Relaxed structures from a DFT study of interstitial H in amorphous In-Ga-Zn oxide (In:Ga:Zn = 5:1:6)

They can include metastable forms and reference structures, such as a clean host or a free molecule. Learned potentials proposed many of the starting structures, and made any amorphous part.

A periodic cell (Ga6HIn30O90Zn36, charge +1), relaxed in HSE06:
163
Lattice="12.7801 0 0 0 12.7801 0 0 0 12.7801" pbc="T T T"
Zn 11.77 1.408 0.23
Zn 1.927 5.978 0.168
Zn 8.165 6.923 0.197
O 2.095 10.3 0.163
O 12.077 9.889 0.284
Zn 9.776 3.954 0.352
O 7.238 0.023 0.484
O 5.574 9.578 0.598
O 4.171 12.722 0.644
In 11.702 6.252 0.766
Zn 4.561 7.95 0.837
O 10.739 12.578 0.896
O 5.4 2.781 1.128
In 8.851 1.039 1.194
O 0.341 2.292 1.23
Zn 6.879 4.023 1.316
In 5.676 11.579 1.362
O 0.782 5.529 1.687
In 8.553 9.829 1.749
O 8.553 3.014 1.75
O 8.1 7.871 1.811
O 10.867 4.592 1.987
Zn 2.451 10.086 2.145
O 1.274 8.557 2.337
In 12.12 9.364 2.338
O 11.262 7.497 2.402
Zn 1.136 1.203 2.72
Ga 4.997 2.019 2.723
Zn 12.655 3.98 2.682
O 4.448 7.606 2.731
O 6.681 5.268 2.764
O 10.259 10.34 2.778
O 4.192 10.629 2.753
O 7.037 10.717 2.862
Zn 10.713 12.285 2.99
O 5.644 0.327 3.143
O 3.151 1.553 3.056
O 1.812 11.862 3.056
O 9.039 0.474 3.238
Zn 7.827 6.724 3.255
In 9.418 3.933 3.417
In 1.534 6.654 3.371
In 5.588 9.192 3.433
O 2.973 5.165 3.481
O 12.34 0.268 3.613
In 4.932 5.784 3.684
In 3.725 12.366 3.843
Zn 7.332 12.462 3.892
O 0.817 2.842 3.964
Ga 11.063 6.706 4.036
O 5.024 3.182 4.134
O 9.384 5.933 4.23
O 12.477 5.58 4.338
O 12.333 10.156 4.298
In 2.843 3.302 4.354
O 6.76 7.735 4.51
Ga 0.645 11.636 4.499
O 7.99 3.069 4.656
O 10.808 3.005 4.753
Zn 10.44 9.778 4.764
Zn 12.406 1.634 5.095
O 1.88 7.544 5.219
In 9.274 1.61 5.326
O 11.17 8.019 5.349
O 5.104 9.786 5.378
O 8.702 10.205 5.399
Zn 0.446 8.866 5.61
O 1.831 10.348 5.638
In 6.38 3.698 5.737
O 5.069 5.324 5.705
Zn 3.312 8.995 5.745
O 7.621 0.184 5.809
O 10.392 12.623 5.824
O 3.863 12.485 5.89
In 12.043 4.489 6.112
Zn 8.852 6.1 6.104
In 7.203 8.94 6.068
O 0.502 12.648 6.068
O 2.997 2.671 6.249
Ga 8.898 11.711 6.362
O 12.416 2.558 6.901
Zn 5.077 11.165 6.856
O 7.54 5.022 6.98
O 1.15 4.791 7.067
O 10.518 5.552 7.116
O 3.857 7.635 7.117
O 8.693 7.804 7.126
Zn 11.748 11.95 7.114
In 4.289 1.362 7.154
Zn 5.448 6.257 7.225
In 2.076 11.772 7.212
In 2.124 6.543 7.257
O 9.122 2.207 7.433
O 6.011 2.518 7.5
O 0.408 7.892 7.508
In 10.823 7.993 7.48
O 11.382 10.066 7.482
O 6.345 9.793 7.707
In 1.6 2.806 7.761
O 3.51 10.41 8.019
In 7.462 0.999 8.073
H 0.651 8.578 8.135
O 5.612 12.688 8.119
O 2.518 0.796 8.215
Zn 11.017 2.02 8.151
O 8.609 11.803 8.154
In 8.957 4.243 8.303
Zn 4.806 8.782 8.41
O 11.402 0.247 8.769
O 5.933 6.976 8.876
Zn 7.814 7.518 8.876
O 0.877 11.307 9.003
O 3.451 3.065 9.122
Zn 7.357 10.668 9.067
Zn 12.136 10.059 9.34
O 2.669 6.361 9.499
Zn 5.522 3.046 9.605
O 10.566 3.365 9.55
O 10.918 8.28 9.603
Zn 9.851 12.29 9.626
O 0.686 2.249 9.74
O 12.445 5.788 9.653
O 8.776 5.963 9.678
Zn 0.259 0.234 9.838
O 7.601 3.468 9.859
In 2.665 10.207 9.92
Zn 4.916 12.405 9.932
O 8.021 9.07 10.008
O 8.425 0.761 10.077
Zn 2.735 1.49 10.086
Zn 3.035 4.535 10.255
Zn 0.994 6.995 10.32
O 4.431 8.999 10.357
In 12.476 3.919 10.496
In 10.646 6.314 10.498
O 1.017 9.034 10.466
O 5.064 4.788 10.63
In 4.516 6.901 10.638
O 6.373 11.299 10.629
O 3.144 12.086 10.599
Zn 9.171 2.458 10.664
O 5.5 1.39 10.76
O 10.822 10.979 10.782
In 7.102 5.261 10.867
In 9.744 9.172 11.194
Zn 7.093 0.209 11.377
In 6.492 9.386 11.544
O 1.605 4.456 11.633
O 6.518 7.201 11.741
O 0.183 12.72 11.908
O 2.717 1.645 12.02
O 11.237 4.821 11.999
O 0.45 7.272 12.342
O 10.051 7.345 12.255
O 10.022 2.085 12.397
Ga 0.855 9.07 12.36
Ga 11.589 11.539 12.398
Zn 4.696 1.635 12.528
O 3.506 6.902 12.485
O 8.427 10.017 12.527
In 2.374 12.348 12.509
O 8.041 4.957 12.708
Zn 1.588 2.941 12.765

A periodic cell (Ga6HIn30O90Zn36, charge +1), relaxed in r2SCAN:
163
Lattice="12.7801 0 0 0 12.7801 0 0 0 12.7801" pbc="T T T"
Zn 1.575 2.989 0.008
O 2.144 10.302 0.11
Zn 1.913 6.021 0.242
Zn 8.143 6.975 0.208
Zn 11.767 1.451 0.289
O 12.09 9.934 0.329
Zn 9.764 3.965 0.367
O 7.229 0.033 0.487
O 5.54 9.604 0.61
O 4.148 0.005 0.693
In 11.67 6.305 0.795
Zn 4.484 8.019 0.852
O 10.741 12.623 0.979
O 5.375 2.822 1.112
In 8.85 1.04 1.214
O 0.336 2.356 1.272
Zn 6.859 4.049 1.31
In 5.666 11.607 1.365
O 8.523 3.023 1.745
O 0.754 5.593 1.723
O 8.022 7.924 1.824
In 8.565 9.873 1.756
O 10.851 4.616 1.999
Zn 2.474 10.097 2.122
O 1.28 8.589 2.274
O 11.219 7.564 2.424
In 12.137 9.422 2.401
Zn 1.129 1.246 2.739
Ga 4.967 2.057 2.709
Zn 12.648 4.03 2.69
O 4.388 7.661 2.744
O 6.666 5.278 2.766
O 10.253 10.383 2.82
O 4.192 10.654 2.762
O 7.036 10.757 2.881
O 1.792 11.87 3.008
O 5.631 0.371 3.141
O 3.115 1.6 3.068
Zn 10.703 12.315 3.064
Zn 7.826 6.727 3.23
O 9.018 0.501 3.281
In 9.401 3.935 3.414
In 1.496 6.746 3.444
In 5.603 9.21 3.432
O 2.945 5.251 3.512
O 12.35 0.299 3.621
In 4.928 5.851 3.708
In 3.702 12.398 3.831
Zn 7.298 12.492 3.909
O 0.792 2.917 4.011
O 5.008 3.233 4.112
Ga 11.028 6.75 4.051
O 9.356 5.935 4.217
O 12.452 5.625 4.327
In 2.831 3.38 4.378
O 12.321 10.176 4.38
O 6.712 7.67 4.511
Ga 0.665 11.645 4.504
O 10.816 2.991 4.742
O 7.978 3.089 4.676
Zn 10.417 9.786 4.787
Zn 12.443 1.63 5.114
In 9.268 1.611 5.328
O 1.764 7.676 5.293
O 11.046 8.025 5.386
O 5.092 9.751 5.399
O 8.667 10.175 5.417
O 1.89 10.437 5.619
In 6.34 3.713 5.741
O 5.007 5.333 5.731
Zn 3.276 8.979 5.706
O 7.59 0.196 5.827
O 10.368 12.576 5.788
O 3.938 12.503 5.88
In 12.08 4.419 6.031
Zn 8.729 6.036 6.042
Zn 0.358 9.083 5.999
O 0.561 12.732 6.046
In 7.189 8.868 6.091
O 3.023 2.675 6.247
Ga 8.847 11.7 6.353
Zn 5.117 11.153 6.849
O 12.428 2.527 6.927
O 1.153 4.786 7.028
O 7.487 5.001 7.011
In 4.344 1.385 7.148
O 10.469 5.413 7.051
O 8.682 7.708 7.126
Zn 11.746 12.077 7.071
O 3.78 7.67 7.159
In 2.173 11.848 7.171
Zn 5.316 6.274 7.256
In 1.966 6.639 7.317
O 9.142 2.194 7.439
In 10.859 7.51 7.444
O 11.995 10.207 7.449
O 6.039 2.545 7.538
O 0.223 7.789 7.643
O 6.354 9.786 7.722
In 1.63 2.834 7.775
In 7.479 0.997 8.105
O 3.542 10.471 8.085
O 5.641 12.675 8.123
O 2.589 0.838 8.222
Zn 11.022 2.055 8.179
O 8.65 11.777 8.16
In 8.921 4.213 8.312
Zn 4.787 8.8 8.409
H 0.231 11.087 8.611
O 11.411 0.275 8.781
O 5.899 6.973 8.882
Zn 7.79 7.509 8.873
Zn 12.484 9.162 9.032
O 3.459 3.091 9.149
Zn 7.365 10.676 9.08
O 0.998 11.511 9.067
O 2.666 6.347 9.536
O 10.803 8.207 9.519
Zn 5.515 3.057 9.617
O 10.551 3.373 9.586
Zn 9.875 12.273 9.648
O 12.411 5.792 9.671
O 8.753 5.947 9.67
O 0.703 2.272 9.768
O 7.589 3.443 9.894
Zn 4.913 12.42 9.921
Zn 0.176 0.342 9.959
O 8.002 9.059 10.004
In 2.748 10.215 10.014
O 8.434 0.758 10.084
Zn 2.755 1.482 10.097
Zn 3.029 4.526 10.305
Zn 1.023 6.918 10.392
O 4.477 9.004 10.387
In 12.463 3.92 10.535
O 1.063 9.037 10.47
In 10.6 6.293 10.555
O 6.368 11.315 10.632
O 3.153 12.134 10.645
Zn 9.164 2.452 10.698
O 5.052 4.773 10.686
In 4.512 6.894 10.659
O 5.497 1.398 10.763
In 7.096 5.257 10.893
O 10.717 11.065 10.896
In 9.751 9.224 11.16
Zn 7.098 0.218 11.381
In 6.484 9.389 11.556
O 1.59 4.513 11.668
O 6.505 7.198 11.757
O 2.704 1.698 12.03
O 11.224 4.832 12.041
O 0.16 12.77 11.968
O 0.417 7.298 12.331
O 10.036 7.394 12.276
O 10.032 2.096 12.412
Ga 0.841 9.095 12.389
Ga 11.545 11.575 12.448
Zn 4.688 1.665 12.518
O 3.456 6.955 12.496
O 8.392 10.006 12.53
In 2.343 12.399 12.56
O 8.056 4.997 12.739

A periodic cell (Ga6HIn30O90Zn36, charge +1), relaxed in HSE06:
163
Lattice="12.7801 0 0 0 12.7801 0 0 0 12.7801" pbc="T T T"
Zn 1.59 2.963 0
O 2.127 10.311 0.138
Zn 1.936 6.021 0.244
Zn 8.166 6.97 0.188
Zn 11.764 1.433 0.289
O 12.099 9.94 0.344
Zn 9.773 3.968 0.375
O 7.231 0.034 0.487
O 5.547 9.606 0.588
O 4.153 12.751 0.677
In 11.698 6.294 0.792
Zn 4.534 7.995 0.864
O 10.727 12.619 0.961
O 5.381 2.809 1.124
In 8.842 1.046 1.211
O 0.343 2.34 1.26
Zn 6.868 4.043 1.32
In 5.669 11.592 1.362
O 0.77 5.597 1.731
O 8.534 3.024 1.759
O 8.121 7.881 1.821
In 8.549 9.842 1.758
O 10.865 4.611 2
Zn 2.46 10.106 2.142
O 1.278 8.588 2.329
O 11.259 7.536 2.425
In 12.133 9.403 2.402
Zn 1.124 1.234 2.741
Ga 4.973 2.055 2.722
Zn 12.665 4.022 2.678
O 6.626 5.301 2.741
O 4.432 7.657 2.757
O 10.245 10.361 2.801
O 4.195 10.656 2.761
O 7.03 10.742 2.873
O 1.802 11.878 3.04
Zn 10.697 12.303 3.037
O 5.629 0.367 3.141
O 3.125 1.597 3.071
Zn 7.796 6.725 3.237
O 9.022 0.503 3.266
In 9.425 3.925 3.416
In 1.467 6.739 3.47
In 5.582 9.227 3.48
O 12.343 0.282 3.615
O 2.916 5.245 3.552
In 4.893 5.82 3.679
In 3.71 12.399 3.824
Zn 7.308 12.495 3.891
O 0.798 2.901 4.002
Ga 11.015 6.733 4.047
O 5.003 3.23 4.125
O 9.348 5.916 4.209
O 12.438 5.615 4.344
In 2.826 3.356 4.377
O 12.31 10.179 4.367
O 6.774 7.761 4.508
Ga 0.654 11.645 4.51
O 7.983 3.1 4.668
O 10.81 2.989 4.755
Zn 10.412 9.769 4.768
Zn 12.43 1.628 5.106
In 9.254 1.628 5.338
O 1.733 7.669 5.31
O 11.022 8.01 5.38
O 5.044 9.751 5.414
O 8.696 10.202 5.446
O 1.86 10.444 5.641
In 6.356 3.721 5.741
O 5.088 5.371 5.69
Zn 3.239 8.983 5.73
O 7.6 0.205 5.815
O 10.371 12.627 5.813
O 3.927 12.524 5.867
In 12.079 4.42 6.045
Zn 8.746 6.02 6.048
Zn 0.335 9.099 6.008
O 0.564 12.742 6.041
In 7.246 8.886 6.108
O 3.033 2.713 6.261
Ga 8.864 11.733 6.36
Zn 5.105 11.159 6.84
O 12.435 2.538 6.927
O 7.52 4.969 7.013
In 4.34 1.394 7.133
O 1.134 4.795 7.06
O 10.484 5.413 7.06
O 8.688 7.694 7.136
Zn 11.755 12.103 7.078
Zn 5.263 6.304 7.237
O 3.733 7.658 7.176
In 2.178 11.869 7.159
In 1.923 6.649 7.327
O 9.131 2.195 7.449
In 10.855 7.499 7.441
O 6.033 2.537 7.52
O 11.998 10.233 7.457
O 0.197 7.799 7.652
O 6.356 9.785 7.699
In 1.633 2.844 7.776
In 7.472 1.002 8.107
O 3.533 10.473 8.063
O 5.639 12.687 8.109
O 2.598 0.853 8.212
Zn 11.023 2.062 8.177
O 8.639 11.79 8.16
In 8.916 4.205 8.33
Zn 4.789 8.801 8.395
H 0.248 11.085 8.562
O 11.403 0.287 8.794
O 5.883 6.991 8.86
Zn 7.783 7.493 8.883
Zn 12.45 9.175 9.039
O 1 11.516 9.031
Zn 7.358 10.672 9.065
O 3.446 3.111 9.154
O 10.783 8.2 9.507
Zn 5.509 3.06 9.622
O 10.553 3.379 9.588
O 2.663 6.364 9.556
Zn 9.87 12.274 9.648
O 12.408 5.806 9.694
O 8.752 5.936 9.685
O 0.696 2.287 9.769
O 7.586 3.447 9.901
Zn 4.914 12.415 9.911
Zn 0.174 0.339 9.955
O 7.996 9.062 9.998
In 2.74 10.205 9.973
O 8.424 0.76 10.082
Zn 2.761 1.504 10.091
Zn 3.03 4.549 10.31
Zn 1.024 6.93 10.409
O 4.459 9.001 10.37
In 12.466 3.936 10.529
O 1.052 9.063 10.472
In 10.596 6.293 10.553
O 6.366 11.307 10.621
O 3.148 12.104 10.621
Zn 9.169 2.444 10.695
O 5.065 4.791 10.671
In 4.523 6.903 10.655
O 5.482 1.392 10.761
In 7.098 5.246 10.904
O 10.692 11.052 10.908
In 9.733 9.216 11.152
Zn 7.089 0.207 11.377
In 6.487 9.392 11.547
O 1.589 4.501 11.679
O 6.524 7.201 11.734
O 2.706 1.664 12.026
O 11.236 4.841 12.04
O 0.155 12.752 11.96
O 0.449 7.313 12.35
O 10.061 7.4 12.254
O 10.024 2.101 12.423
Ga 0.837 9.114 12.384
Ga 11.539 11.564 12.446
Zn 4.693 1.643 12.533
O 3.509 6.92 12.509
O 8.386 9.97 12.537
In 2.364 12.372 12.527
O 8.058 4.987 12.733

A periodic cell (Ga6HIn30O90Zn36, charge -1), relaxed in r2SCAN:
163
Lattice="12.7801 0 0 0 12.7801 0 0 0 12.7801" pbc="T T T"
Zn 1.742 3.018 0.084
Zn 1.881 6.029 0.233
Zn 8.124 7.007 0.159
O 2.162 10.232 0.199
O 12.091 9.966 0.285
Zn 9.609 4.07 0.385
O 7.251 0.018 0.482
O 5.539 9.63 0.594
O 4.173 12.772 0.705
O 10.863 0.16 0.826
In 11.639 6.282 0.793
Zn 4.441 8.095 0.852
O 5.347 2.801 1.132
In 8.828 1.068 1.25
Zn 6.788 4.081 1.282
O 0.54 2.348 1.376
In 5.693 11.603 1.371
O 0.729 5.567 1.72
O 8.478 3.064 1.754
O 7.955 7.929 1.805
In 8.606 9.852 1.751
O 10.844 4.585 2.025
Zn 2.445 10.052 2.186
O 11.129 7.565 2.375
O 1.23 8.56 2.365
In 12.079 9.41 2.366
O 10.32 10.526 2.611
Ga 4.974 2.025 2.734
Zn 12.66 3.956 2.673
O 4.392 7.654 2.74
Zn 1.175 1.193 2.796
O 6.652 5.261 2.791
O 4.197 10.622 2.761
O 7.06 10.739 2.869
Zn 10.772 12.383 2.941
O 3.147 1.551 3.131
O 1.809 11.839 3.058
O 5.667 0.345 3.155
Zn 7.818 6.72 3.21
O 9.056 0.503 3.274
In 9.39 3.933 3.428
In 1.501 6.68 3.421
In 5.631 9.19 3.405
O 2.96 5.193 3.459
O 12.376 0.289 3.662
In 4.913 5.849 3.722
In 3.732 12.35 3.854
Zn 7.348 12.45 3.908
Ga 11.039 6.717 3.991
O 0.788 2.902 4.083
O 4.998 3.212 4.126
O 9.352 5.947 4.193
O 12.469 5.604 4.289
O 12.333 10.141 4.34
In 2.824 3.357 4.403
O 6.732 7.673 4.516
Ga 0.657 11.611 4.526
O 7.967 3.031 4.647
O 10.809 3.022 4.749
Zn 12.433 1.602 5.166
Zn 10.614 9.829 5.219
In 9.303 1.61 5.335
O 1.893 7.571 5.274
O 11.182 7.941 5.345
O 8.725 10.212 5.309
O 5.143 9.777 5.375
O 1.883 10.351 5.614
In 6.357 3.711 5.708
O 4.996 5.316 5.739
O 7.622 0.158 5.813
Zn 0.461 8.889 5.776
Zn 3.347 8.963 5.75
O 10.419 12.633 5.844
O 3.899 12.466 5.895
In 12.079 4.458 6.035
Zn 8.812 6.152 6.035
In 7.233 8.943 6.038
O 0.515 12.635 6.099
O 2.945 2.641 6.275
Ga 8.925 11.688 6.342
O 12.377 2.553 6.924
O 7.517 5.07 6.909
Zn 5.109 11.142 6.862
O 1.157 4.827 7.018
O 10.516 5.54 7.061
O 8.729 7.811 7.096
In 4.277 1.358 7.16
O 3.871 7.628 7.166
O 11.327 10.029 7.168
In 2.119 11.752 7.209
Zn 11.763 11.941 7.18
Zn 5.418 6.234 7.266
O 9.111 2.224 7.417
O 6 2.502 7.427
In 2.005 6.661 7.371
In 10.921 7.755 7.464
O 0.347 8.001 7.628
O 6.382 9.755 7.721
In 1.566 2.857 7.798
In 7.436 0.975 7.983
O 3.563 10.39 8.018
O 8.643 11.77 8.133
O 5.613 12.653 8.118
O 2.575 0.742 8.248
Zn 11.007 2.048 8.213
In 8.96 4.302 8.217
Zn 4.84 8.763 8.42
O 11.397 0.252 8.777
Zn 7.84 7.569 8.833
O 5.984 6.88 8.936
Zn 12.577 9.529 8.902
O 0.862 11.199 8.921
O 3.47 3.067 9.144
Zn 7.373 10.69 9.072
O 2.632 6.352 9.525
Zn 5.444 3.075 9.63
O 10.425 3.371 9.565
O 8.791 5.996 9.629
O 10.996 8.265 9.57
Zn 9.829 12.326 9.642
O 0.719 2.168 9.657
O 7.397 3.604 9.7
Zn 0.264 0.132 9.821
O 12.453 5.536 9.82
In 2.696 10.168 9.922
Zn 4.901 12.431 9.926
O 8.326 0.768 9.979
O 8.058 9.088 9.988
Zn 2.662 1.479 10.091
Zn 2.989 4.512 10.297
Zn 0.933 6.879 10.375
O 4.479 9.002 10.354
Zn 8.834 2.564 10.452
In 10.656 6.288 10.514
O 1.107 8.946 10.501
O 6.369 11.318 10.622
O 3.161 12.045 10.623
O 4.974 4.821 10.744
In 4.429 6.918 10.694
O 5.513 1.401 10.772
In 12.33 3.625 10.811
In 7.022 5.395 10.77
O 10.661 11.156 10.929
In 9.812 9.252 11.154
Zn 7.101 0.217 11.379
In 6.506 9.406 11.546
O 1.692 4.514 11.738
O 6.46 7.259 11.753
O 0.32 12.622 11.89
O 2.727 1.645 12.014
H 10.372 1.96 12.013
O 11.034 4.879 12.096
O 9.445 2.205 12.248
O 9.988 7.415 12.224
O 0.361 7.291 12.364
Ga 0.844 9.083 12.369
Ga 11.572 11.647 12.447
Zn 4.681 1.655 12.513
O 3.389 7.047 12.521
O 8.395 9.989 12.521
In 2.404 12.308 12.548
Zn 12.237 1.567 12.746
O 7.903 5.03 12.678

A periodic cell (Ga6HIn30O90Zn36, charge -1), relaxed in HSE06:
163
Lattice="12.7801 0 0 0 12.7801 0 0 0 12.7801" pbc="T T T"
Zn 1.75 3.005 0.069
Zn 8.151 7.016 0.135
O 2.147 10.242 0.217
Zn 1.924 6.038 0.258
O 12.105 9.977 0.294
Zn 9.606 4.079 0.393
O 7.25 0.017 0.487
O 5.554 9.642 0.569
O 4.166 12.741 0.694
O 10.852 0.174 0.797
In 11.681 6.264 0.803
Zn 4.506 8.077 0.867
O 5.354 2.785 1.143
In 8.817 1.075 1.243
Zn 6.793 4.077 1.293
O 0.561 2.329 1.372
In 5.688 11.591 1.37
O 0.75 5.571 1.74
In 8.585 9.843 1.735
O 8.493 3.066 1.765
O 8.039 7.903 1.796
O 10.865 4.57 2.035
Zn 2.427 10.061 2.198
O 11.168 7.537 2.376
O 1.22 8.561 2.412
In 12.067 9.397 2.362
O 10.314 10.522 2.546
Ga 4.977 2.021 2.746
Zn 12.684 3.935 2.657
Zn 1.174 1.179 2.803
O 6.622 5.281 2.777
O 4.441 7.653 2.754
O 4.198 10.622 2.762
O 7.053 10.726 2.862
Zn 10.767 12.375 2.911
O 3.157 1.545 3.138
O 1.814 11.843 3.091
O 5.662 0.338 3.153
Zn 7.796 6.726 3.212
O 9.057 0.506 3.253
In 9.419 3.925 3.43
O 2.938 5.193 3.501
In 1.473 6.675 3.453
In 5.614 9.21 3.454
O 12.367 0.274 3.658
In 4.888 5.827 3.699
In 3.735 12.348 3.848
Zn 7.356 12.454 3.888
Ga 11.032 6.706 3.993
O 0.799 2.885 4.079
O 4.995 3.206 4.135
O 9.35 5.935 4.185
O 12.458 5.6 4.316
O 12.31 10.149 4.322
In 2.824 3.337 4.402
O 6.788 7.748 4.516
Ga 0.642 11.607 4.534
O 7.977 3.043 4.634
O 10.803 3.017 4.764
Zn 12.421 1.602 5.159
Zn 10.62 9.821 5.244
In 9.291 1.626 5.341
O 1.863 7.568 5.292
O 11.167 7.929 5.349
O 8.743 10.239 5.328
O 5.102 9.771 5.393
O 1.845 10.354 5.638
In 6.375 3.715 5.7
O 5.063 5.341 5.702
O 7.631 0.171 5.798
Zn 0.438 8.892 5.785
Zn 3.311 8.969 5.78
O 3.887 12.477 5.881
O 10.42 12.671 5.862
Zn 8.829 6.142 6.037
In 12.078 4.464 6.054
In 7.278 8.96 6.053
O 0.515 12.642 6.097
O 2.953 2.671 6.286
Ga 8.934 11.72 6.342
O 12.381 2.566 6.92
O 7.55 5.041 6.904
Zn 5.091 11.144 6.857
O 1.142 4.833 7.047
In 4.279 1.361 7.137
O 10.527 5.539 7.072
O 8.739 7.803 7.102
O 3.831 7.612 7.178
O 11.344 10.028 7.164
In 2.116 11.766 7.208
Zn 11.771 11.948 7.184
Zn 5.378 6.255 7.25
O 9.096 2.223 7.42
O 6.001 2.485 7.389
In 1.975 6.663 7.389
In 10.92 7.742 7.467
O 0.328 7.985 7.638
O 6.381 9.756 7.698
In 1.567 2.865 7.794
In 7.428 0.977 7.975
O 3.545 10.379 7.998
O 8.635 11.779 8.126
O 5.614 12.658 8.102
O 2.607 0.742 8.24
Zn 11.005 2.047 8.198
In 8.954 4.299 8.229
Zn 4.845 8.754 8.406
O 11.388 0.255 8.783
Zn 7.84 7.558 8.841
O 5.973 6.905 8.907
Zn 12.577 9.523 8.896
O 0.859 11.203 8.903
O 3.469 3.09 9.147
Zn 7.359 10.693 9.053
O 2.628 6.367 9.54
O 0.728 2.17 9.63
O 10.408 3.366 9.555
O 8.79 5.986 9.642
O 10.981 8.257 9.555
Zn 9.821 12.327 9.639
Zn 5.435 3.079 9.653
O 7.388 3.611 9.705
Zn 0.258 0.134 9.819
O 12.441 5.515 9.871
In 2.692 10.152 9.894
Zn 4.894 12.433 9.912
O 8.308 0.763 9.971
O 8.053 9.1 9.971
Zn 2.659 1.511 10.079
Zn 2.995 4.533 10.306
O 4.467 8.996 10.335
Zn 8.823 2.552 10.438
Zn 0.936 6.855 10.414
In 10.653 6.294 10.523
O 1.105 8.959 10.504
O 6.36 11.312 10.607
O 3.158 12.011 10.603
O 4.991 4.848 10.733
In 4.439 6.929 10.695
O 5.501 1.395 10.778
In 12.287 3.593 10.828
In 7.029 5.39 10.784
O 10.641 11.154 10.941
In 9.794 9.257 11.134
Zn 7.087 0.202 11.376
In 6.511 9.413 11.53
O 6.481 7.27 11.725
O 1.744 4.528 11.775
O 0.32 12.604 11.884
O 2.725 1.617 12.006
H 10.336 1.97 12.02
O 11.016 4.914 12.118
O 9.418 2.215 12.248
O 10 7.445 12.194
O 0.395 7.3 12.389
Ga 0.842 9.1 12.364
Ga 11.569 11.645 12.447
Zn 4.675 1.634 12.529
O 3.447 7.035 12.538
O 8.384 9.974 12.511
In 2.415 12.288 12.511
Zn 12.247 1.568 12.732
O 7.896 5.033 12.68

A periodic cell (Ga6HIn30O90Zn36, charge -1), relaxed in r2SCAN:
163
Lattice="12.7801 0 0 0 12.7801 0 0 0 12.7801" pbc="T T T"
Zn 1.557 2.981 0.043
O 2.157 10.289 0.118
Zn 11.825 1.283 0.159
Zn 1.89 6.084 0.177
Zn 8.143 6.938 0.181
Zn 9.781 3.969 0.364
O 12.088 10.047 0.362
O 7.276 0.036 0.49
O 5.711 9.617 0.576
In 11.676 6.32 0.745
O 4.134 12.747 0.664
Zn 4.832 7.806 0.764
O 5.376 2.809 1.121
O 10.76 12.669 1.124
In 8.921 1.042 1.233
O 0.297 2.322 1.26
Zn 6.867 4.028 1.284
In 5.695 11.627 1.349
O 8.514 3.023 1.749
O 0.752 5.569 1.676
O 8.029 8.024 1.714
In 8.69 9.948 1.759
O 10.822 4.658 1.992
Zn 2.506 10.053 2.079
O 1.276 8.582 2.329
O 11.2 7.58 2.356
In 12.124 9.454 2.392
Zn 1.118 1.237 2.724
Ga 4.985 2.059 2.732
Zn 12.616 4.005 2.656
O 6.74 5.328 2.697
O 4.573 7.607 2.658
O 4.23 10.626 2.736
O 7.088 10.78 2.841
O 10.29 10.389 2.978
O 1.83 11.872 3.009
O 3.14 1.599 3.08
Zn 10.712 12.324 3.129
O 5.656 0.372 3.167
Zn 7.867 6.819 3.16
O 9.015 0.532 3.338
In 9.356 3.966 3.412
In 1.487 6.711 3.396
In 5.669 9.214 3.404
O 2.963 5.236 3.463
O 12.383 0.295 3.665
In 4.963 5.777 3.653
In 3.726 12.372 3.828
O 0.785 2.899 3.985
Ga 11.026 6.736 3.968
Zn 7.335 12.469 3.959
O 5.018 3.307 4.085
O 9.336 5.965 4.194
O 12.454 5.612 4.278
In 2.809 3.378 4.36
O 12.43 10.136 4.386
O 6.837 7.763 4.486
Ga 0.703 11.645 4.5
O 10.794 3.05 4.731
O 7.947 3.09 4.679
Zn 10.559 9.845 5.049
Zn 12.417 1.623 5.135
O 1.874 7.615 5.244
In 9.271 1.637 5.337
O 11.084 7.968 5.312
O 5.158 9.779 5.392
O 8.693 10.276 5.402
O 1.963 10.411 5.611
O 5.069 5.404 5.706
Zn 3.349 8.97 5.699
In 6.351 3.749 5.768
O 10.428 12.674 5.847
O 7.63 0.19 5.898
Zn 0.486 8.994 5.858
O 3.95 12.517 5.876
In 12.037 4.48 6.043
Zn 8.81 6.138 6.069
In 7.245 8.967 6.082
O 0.545 12.668 6.074
O 3.025 2.714 6.247
Ga 8.96 11.728 6.434
O 12.403 2.561 6.9
Zn 5.139 11.192 6.859
O 1.146 4.82 6.993
O 7.517 5.069 6.989
O 10.489 5.524 7.083
O 8.692 7.805 7.145
In 4.309 1.39 7.168
O 3.812 7.673 7.168
O 11.333 10.06 7.177
In 2.132 11.804 7.203
Zn 11.795 11.966 7.152
Zn 5.376 6.324 7.254
In 1.946 6.684 7.328
O 9.144 2.24 7.442
In 10.946 7.785 7.418
O 6.018 2.559 7.526
O 0.341 8.035 7.619
In 1.595 2.848 7.757
O 6.388 9.802 7.77
In 7.487 1.011 8.095
O 3.599 10.505 8.077
O 5.633 12.703 8.147
O 2.543 0.825 8.203
Zn 11.034 2.044 8.2
O 8.709 11.791 8.237
In 8.918 4.243 8.304
Zn 4.778 8.845 8.389
O 11.42 0.266 8.762
O 5.914 6.985 8.932
Zn 7.815 7.557 8.869
O 0.874 11.287 8.904
O 3.438 3.062 9.145
Zn 12.278 9.8 9.072
Zn 7.421 10.706 9.117
O 2.59 6.334 9.514
O 10.824 8.102 9.492
Zn 5.495 3.037 9.623
O 10.54 3.407 9.581
O 12.452 5.742 9.633
O 0.677 2.251 9.717
O 8.689 5.968 9.684
Zn 9.95 12.283 9.792
O 7.566 3.464 9.881
In 2.595 10.266 9.915
Zn 4.886 12.441 9.94
Zn 0.158 0.08 9.958
O 8.389 0.799 10.055
Zn 2.63 1.472 10.096
O 7.944 9.06 10.157
Zn 2.961 4.494 10.287
Zn 0.891 7.079 10.261
O 4.356 8.994 10.344
In 12.494 3.892 10.547
In 10.602 6.208 10.461
O 1.002 9.054 10.479
O 11.064 10.683 10.507
In 4.393 6.862 10.602
O 6.367 11.332 10.649
O 3.115 12.142 10.623
Zn 9.171 2.452 10.708
O 5.005 4.766 10.651
O 5.497 1.401 10.789
In 7.032 5.273 10.867
In 9.821 9.113 11.097
Zn 7.107 0.274 11.394
In 6.218 9.363 11.396
H 10.372 12.75 11.46
O 1.588 4.495 11.685
O 6.361 7.208 11.871
O 0.205 12.741 11.927
O 2.706 1.72 12.033
O 11.24 4.833 12.014
O 9.987 7.312 12.217
O 0.392 7.351 12.333
O 10.054 2.149 12.427
Ga 0.765 9.188 12.358
Ga 11.01 11.462 12.386
Zn 4.647 1.658 12.529
O 3.51 6.919 12.506
In 2.278 12.392 12.551
O 8.025 4.984 12.698
O 9.332 10.449 12.653
